Relaxed structures: P6/mmm ThIr5(10-10) on P21/c HfO2(10-1)

3 cells of ThIr5(10-10) on 2 of HfO2(10-1), with [1-210] along [010]; the film is strained by +3.1% and −2.1% in the plane and −0.4% along its normal. The learned potential PET-MAD placed the film on the substrate, for up to three pairs of terminations. DFT then relaxed up to 6 Å on each side of the interface, with the rest of the substrate held and the rest of the film rigid, and the same atoms of each slab alone.

The interface (40 Hf, 45 Ir, 80 O and 9 Th atoms), relaxed in r2SCAN+rVV10:
174
Lattice="5.1704 0 0 0 13.4022 0 0 0 46.08" pbc="T T F"
O 4.761 5.865 6.575
O 4.761 12.566 6.575
Hf 4.998 0.942 7.512
O 3.947 2.889 7.482
Hf 4.998 7.643 7.512
O 3.947 9.59 7.482
O 1.231 2.549 7.696
O 1.231 9.25 7.696
Hf 0.091 4.399 7.89
Hf 0.091 11.1 7.89
O 0.968 6.367 8.534
O 0.968 13.069 8.534
O 3.497 0.722 8.742
O 3.497 7.423 8.742
Hf 2.743 2.687 9.181
Hf 2.743 9.388 9.181
O 3.851 4.677 9.385
O 3.851 11.378 9.385
O 1.332 4.205 9.723
O 1.332 10.906 9.723
Hf 2.378 6.146 9.935
Hf 2.378 12.847 9.935
O 1.713 1.393 10.463
O 1.713 8.094 10.463
O 4.292 2.514 10.656
O 4.292 9.215 10.656
Hf 4.954 4.398 11.299
Hf 4.954 11.099 11.299
O 3.93 6.389 11.452
O 3.93 13.091 11.452
O 1.254 5.922 11.72
O 1.254 12.623 11.72
Hf 0.209 1.22 11.827
Hf 0.209 7.921 11.827
O 0.848 3.136 12.491
O 0.848 9.838 12.491
O 3.433 4.235 12.654
O 3.433 10.936 12.654
Hf 2.799 6.173 13.288
Hf 2.799 12.874 13.288
O 3.837 1.446 13.429
O 3.837 8.147 13.429
O 1.334 0.967 13.691
O 1.334 7.668 13.691
Hf 2.371 2.941 13.831
Hf 2.371 9.642 13.831
O 1.737 4.879 14.466
O 1.737 11.58 14.466
O 4.323 5.977 14.628
O 4.323 12.678 14.628
Hf 4.956 1.214 15.263
Hf 4.956 7.915 15.263
O 3.919 3.188 15.403
O 3.919 9.889 15.403
O 1.252 2.709 15.666
O 1.252 9.41 15.666
Hf 0.214 4.683 15.806
Hf 0.214 11.384 15.806
O 0.848 6.621 16.44
O 0.848 13.322 16.44
O 3.433 1.018 16.603
O 3.433 7.72 16.603
Hf 2.799 2.956 17.237
Hf 2.799 9.657 17.237
O 3.837 4.93 17.378
O 3.837 11.631 17.378
O 1.334 4.452 17.64
O 1.334 11.153 17.64
Hf 2.371 6.426 17.78
Hf 2.371 13.127 17.78
O 1.737 1.662 18.415
O 1.737 8.363 18.415
O 4.323 2.761 18.577
O 4.323 9.462 18.577
Hf 4.956 4.698 19.212
Hf 4.956 11.399 19.212
O 3.919 6.673 19.352
O 3.919 13.374 19.352
O 1.252 6.194 19.614
O 1.252 12.895 19.614
Hf 0.214 1.467 19.755
Hf 0.214 8.168 19.755
O 0.848 3.404 20.389
O 0.848 10.105 20.389
O 3.433 4.503 20.552
O 3.433 11.204 20.552
Hf 2.783 6.436 21.206
Hf 2.788 13.124 21.2
O 3.846 1.683 21.328
O 3.841 8.412 21.349
O 1.337 1.233 21.579
O 1.327 7.94 21.601
Hf 2.38 3.214 21.706
Hf 2.364 9.917 21.75
O 1.681 5.122 22.326
O 1.667 11.823 22.323
O 4.203 6.283 22.665
O 4.175 12.972 22.71
Hf 4.984 1.482 23.157
O 3.929 3.441 23.248
Hf 4.964 8.203 23.19
O 3.92 10.142 23.331
O 1.299 2.964 23.579
O 1.279 9.659 23.63
Hf 0.191 4.954 23.766
Hf 0.22 11.649 23.787
O 0.977 0.198 24.224
O 0.953 6.872 24.252
O 3.753 1.443 24.777
O 3.725 8.054 24.823
Hf 2.724 3.28 25.078
Hf 2.775 9.959 25.236
O 3.833 5.056 25.27
O 3.962 11.787 25.405
O 1.304 4.694 25.523
O 1.383 11.478 25.533
Hf 2.563 13.325 25.478
Hf 2.456 6.628 25.568
O 1.729 1.95 26.293
O 1.662 8.486 26.339
Ir 2.812 5.218 27.811
Th 0.162 11.788 27.83
Ir 2.62 0.754 27.866
Ir 2.79 9.555 27.855
Th 0.415 3.045 27.978
Th 0.194 7.554 28.091
Ir 2.803 11.844 29.198
Ir 2.962 2.942 29.345
Ir 2.791 7.42 29.389
Ir 4.192 0.632 29.926
Ir 4.21 9.685 30.001
Ir 1.538 5.159 30.067
Ir 4.133 5.231 30.052
Ir 1.628 0.715 30.283
Ir 1.637 9.664 30.271
Ir 0.209 2.921 30.885
Ir 0.29 11.888 30.886
Ir 0.274 7.427 30.971
Ir 0.147 0.707 32.39
Th 2.852 2.959 32.415
Ir 0.191 5.15 32.366
Th 2.885 7.366 32.443
Ir 0.161 9.667 32.407
Th 2.889 11.884 32.392
Ir 0.309 2.955 33.939
Ir 0.309 7.423 33.939
Ir 0.309 11.89 33.939
Ir 1.728 0.734 34.487
Ir 1.728 5.201 34.487
Ir 1.728 9.669 34.487
Ir 4.314 0.726 34.907
Ir 4.314 5.193 34.907
Ir 4.314 9.661 34.907
Ir 2.866 2.992 35.449
Ir 2.866 7.46 35.449
Ir 2.866 11.927 35.449
Th 0.272 2.73 36.912
Th 0.272 7.197 36.912
Th 0.272 11.665 36.912
Ir 2.734 0.816 36.951
Ir 2.734 5.283 36.951
Ir 2.734 9.751 36.951
Ir 4.059 0.017 39.04
Ir 4.059 4.485 39.04
Ir 4.059 8.952 39.04
Ir 1.42 0.023 39.075
Ir 1.42 4.49 39.075
Ir 1.42 8.958 39.075
Ir 2.738 2.272 39.152
Ir 2.738 6.74 39.152
Ir 2.738 11.207 39.152
Ir 0.144 2.263 39.689
Ir 0.144 6.731 39.689
Ir 0.144 11.198 39.689

The strained slab of P6/mmm ThIr5(10-10) alone (45 Ir and 9 Th atoms), relaxed in r2SCAN+rVV10:
54
Lattice="5.1704 0 0 0 13.4022 0 0 0 25.6" pbc="T T F"
Ir 2.516 0.641 6.795
Ir 2.518 5.106 6.795
Ir 2.512 9.575 6.795
Th 0.123 2.882 7.09
Th 0.119 7.354 7.09
Th 0.119 11.815 7.09
Ir 2.701 2.873 8.259
Ir 2.698 7.34 8.258
Ir 2.697 11.808 8.258
Ir 3.93 0.637 9.028
Ir 3.929 5.106 9.028
Ir 3.93 9.573 9.027
Ir 1.371 0.64 9.117
Ir 1.37 5.105 9.116
Ir 1.372 9.573 9.118
Ir 0.077 2.873 9.893
Ir 0.08 7.341 9.893
Ir 0.081 11.808 9.893
Ir 0.006 0.638 11.351
Th 2.689 2.858 11.429
Ir 0.007 5.106 11.351
Th 2.691 7.325 11.429
Ir 0.007 9.573 11.351
Th 2.691 11.792 11.43
Ir 0.123 2.881 12.921
Ir 0.123 7.348 12.921
Ir 0.123 11.815 12.921
Ir 1.542 0.659 13.468
Ir 1.542 5.127 13.468
Ir 1.542 9.594 13.468
Ir 4.128 0.651 13.889
Ir 4.128 5.119 13.889
Ir 4.128 9.586 13.889
Ir 2.68 2.918 14.431
Ir 2.68 7.385 14.431
Ir 2.68 11.853 14.431
Ir 2.547 0.741 15.933
Th 0.086 2.655 15.894
Ir 2.547 5.209 15.933
Th 0.086 7.123 15.894
Ir 2.547 9.676 15.933
Th 0.086 11.59 15.894
Ir 3.873 4.41 18.021
Ir 3.873 8.877 18.021
Ir 3.873 13.345 18.021
Ir 2.552 2.198 18.134
Ir 1.234 4.416 18.056
Ir 2.552 6.665 18.134
Ir 1.234 8.883 18.056
Ir 2.552 11.133 18.134
Ir 1.234 13.351 18.056
Ir 5.128 2.189 18.671
Ir 5.128 6.656 18.671
Ir 5.128 11.124 18.671

The interface (40 Hf, 45 Ir, 80 O and 9 Th atoms), relaxed in r2SCAN+rVV10:
174
Lattice="5.1704 0 0 0 13.4022 0 0 0 46.08" pbc="T T F"
O 4.761 5.865 6.668
O 4.761 12.566 6.668
Hf 4.998 0.942 7.605
O 3.947 2.889 7.576
Hf 4.998 7.643 7.605
O 3.947 9.59 7.576
O 1.231 2.549 7.789
O 1.231 9.25 7.789
Hf 0.091 4.399 7.984
Hf 0.091 11.1 7.984
O 0.968 6.367 8.627
O 0.968 13.069 8.627
O 3.497 0.722 8.835
O 3.497 7.423 8.835
Hf 2.743 2.687 9.275
Hf 2.743 9.388 9.275
O 3.851 4.677 9.479
O 3.851 11.378 9.479
O 1.332 4.205 9.816
O 1.332 10.906 9.816
Hf 2.378 6.146 10.029
Hf 2.378 12.847 10.029
O 1.713 1.393 10.556
O 1.713 8.094 10.556
O 4.292 2.514 10.749
O 4.292 9.215 10.749
Hf 4.954 4.398 11.393
Hf 4.954 11.099 11.393
O 3.93 6.389 11.545
O 3.93 13.091 11.545
O 1.254 5.922 11.814
O 1.254 12.623 11.814
Hf 0.209 1.22 11.921
Hf 0.209 7.921 11.921
O 0.848 3.136 12.585
O 0.848 9.838 12.585
O 3.433 4.235 12.748
O 3.433 10.936 12.748
Hf 2.799 6.173 13.382
Hf 2.799 12.874 13.382
O 3.837 1.446 13.522
O 3.837 8.147 13.522
O 1.334 0.967 13.785
O 1.334 7.668 13.785
Hf 2.371 2.941 13.925
Hf 2.371 9.642 13.925
O 1.737 4.879 14.559
O 1.737 11.58 14.559
O 4.323 5.977 14.722
O 4.323 12.678 14.722
Hf 4.956 1.214 15.357
Hf 4.956 7.915 15.357
O 3.919 3.188 15.497
O 3.919 9.889 15.497
O 1.252 2.709 15.759
O 1.252 9.41 15.759
Hf 0.214 4.683 15.899
Hf 0.214 11.384 15.899
O 0.848 6.621 16.534
O 0.848 13.322 16.534
O 3.433 1.018 16.697
O 3.433 7.72 16.697
Hf 2.799 2.956 17.331
Hf 2.799 9.657 17.331
O 3.837 4.93 17.471
O 3.837 11.631 17.471
O 1.334 4.452 17.734
O 1.334 11.153 17.734
Hf 2.371 6.426 17.874
Hf 2.371 13.127 17.874
O 1.737 1.662 18.508
O 1.737 8.363 18.508
O 4.323 2.761 18.671
O 4.323 9.462 18.671
Hf 4.956 4.698 19.305
Hf 4.956 11.399 19.305
O 3.919 6.673 19.446
O 3.919 13.374 19.446
O 1.252 6.194 19.708
O 1.252 12.895 19.708
Hf 0.214 1.467 19.848
Hf 0.214 8.168 19.848
O 0.848 3.404 20.483
O 0.848 10.105 20.483
O 3.433 4.503 20.645
O 3.433 11.204 20.645
Hf 2.79 6.43 21.299
Hf 2.785 13.14 21.286
O 3.842 1.695 21.439
O 3.852 8.417 21.447
O 1.322 1.233 21.691
O 1.337 7.943 21.683
Hf 2.366 3.219 21.819
Hf 2.372 9.904 21.814
O 1.702 5.126 22.419
O 1.682 11.829 22.411
O 4.277 6.273 22.686
O 4.226 12.963 22.727
Hf 4.961 1.481 23.285
Hf 4.978 8.169 23.294
O 3.933 3.402 23.402
O 3.92 10.129 23.433
O 1.298 2.984 23.678
O 1.301 9.684 23.671
Hf 0.204 11.647 23.805
Hf 0.191 4.954 23.86
O 0.956 0.148 24.325
O 0.989 6.857 24.316
O 3.604 1.341 24.845
O 3.62 8.028 24.846
Hf 2.777 3.288 25.238
O 3.772 5.175 25.24
Hf 2.772 9.912 25.262
O 3.804 11.85 25.403
O 1.318 4.723 25.63
O 1.3 11.428 25.634
Hf 2.344 0 25.768
Hf 2.374 6.63 25.764
O 1.475 8.612 26.126
O 1.523 1.938 26.154
Ir 5.032 11.268 27.161
Ir 0.104 2.297 27.53
Ir 1.57 4.569 27.852
Ir 0.187 6.835 27.927
Ir 1.468 9.299 28.025
Ir 4.082 9.056 28.095
Ir 4.023 0.083 28.219
Ir 4.175 4.537 28.199
Ir 1.31 13.364 28.326
Ir 2.834 2.296 28.616
Ir 2.782 6.825 28.58
Ir 2.926 11.281 28.889
Ir 2.633 4.598 30.291
Ir 2.712 8.976 30.313
Ir 2.711 0.225 30.418
Th 0.186 2.55 30.378
Th 0.211 11.206 30.378
Th 0.277 6.821 30.556
Ir 2.766 11.298 31.775
Ir 2.793 2.392 31.903
Ir 2.855 6.812 31.897
Ir 4.216 0.14 32.459
Ir 4.216 4.607 32.459
Ir 4.216 9.075 32.459
Ir 1.632 0.132 32.879
Ir 1.632 4.599 32.879
Ir 1.632 9.066 32.879
Ir 0.207 2.36 33.419
Ir 0.207 6.827 33.419
Ir 0.207 11.295 33.419
Ir 5.162 0.129 34.94
Th 2.798 2.392 34.895
Ir 5.162 4.596 34.94
Th 2.798 6.859 34.895
Ir 5.162 9.063 34.94
Th 2.798 11.327 34.895
Ir 0.191 2.359 36.405
Ir 0.191 6.827 36.405
Ir 0.191 11.294 36.405
Ir 1.667 0.138 36.945
Ir 1.667 4.605 36.945
Ir 1.667 9.072 36.945
Ir 4.237 0.129 37.462
Ir 4.237 4.596 37.462
Ir 4.237 9.063 37.462
Ir 2.817 2.358 38.022
Ir 2.817 6.825 38.022
Ir 2.817 11.293 38.022
Th 0.258 2.391 39.262
Th 0.258 6.859 39.262
Th 0.258 11.326 39.262
Ir 2.425 0.124 39.412
Ir 2.425 4.592 39.412
Ir 2.425 9.059 39.412

The strained slab of P6/mmm ThIr5(10-10) alone (45 Ir and 9 Th atoms), relaxed in r2SCAN+rVV10:
54
Lattice="5.1704 0 0 0 13.4022 0 0 0 25.6" pbc="T T F"
Ir 0.131 1.65 6.918
Ir 0.131 6.117 6.918
Ir 0.131 10.585 6.918
Ir 2.724 1.681 7.387
Ir 2.724 6.149 7.387
Ir 2.724 10.616 7.387
Ir 1.415 3.921 7.528
Ir 4.03 3.906 7.528
Ir 1.415 8.389 7.528
Ir 4.03 8.373 7.528
Ir 4.03 12.841 7.528
Ir 1.415 12.856 7.528
Ir 2.719 0.238 9.647
Ir 2.719 4.706 9.647
Ir 2.719 9.173 9.647
Th 0.212 2.202 9.666
Th 0.212 6.669 9.666
Th 0.212 11.137 9.666
Ir 2.811 2.433 11.141
Ir 2.811 6.9 11.141
Ir 2.811 11.368 11.141
Ir 4.239 0.172 11.719
Ir 4.239 4.639 11.719
Ir 4.239 9.107 11.719
Ir 1.654 0.164 12.139
Ir 1.654 4.631 12.139
Ir 1.654 9.098 12.139
Ir 0.229 2.392 12.679
Ir 0.229 6.859 12.679
Ir 0.229 11.327 12.679
Ir 0.014 0.161 14.2
Th 2.82 2.424 14.156
Ir 0.014 4.628 14.2
Th 2.82 6.891 14.156
Ir 0.014 9.095 14.2
Th 2.82 11.359 14.156
Ir 0.213 2.391 15.666
Ir 0.213 6.859 15.666
Ir 0.213 11.326 15.666
Ir 1.688 0.17 16.205
Ir 1.688 4.637 16.205
Ir 1.688 9.104 16.205
Ir 4.259 0.161 16.723
Ir 4.259 4.628 16.723
Ir 4.259 9.095 16.723
Ir 2.838 2.39 17.283
Ir 2.838 6.857 17.283
Ir 2.838 11.325 17.283
Th 0.28 2.423 18.523
Th 0.28 6.891 18.523
Th 0.28 11.358 18.523
Ir 2.447 0.156 18.673
Ir 2.447 4.624 18.673
Ir 2.447 9.091 18.673
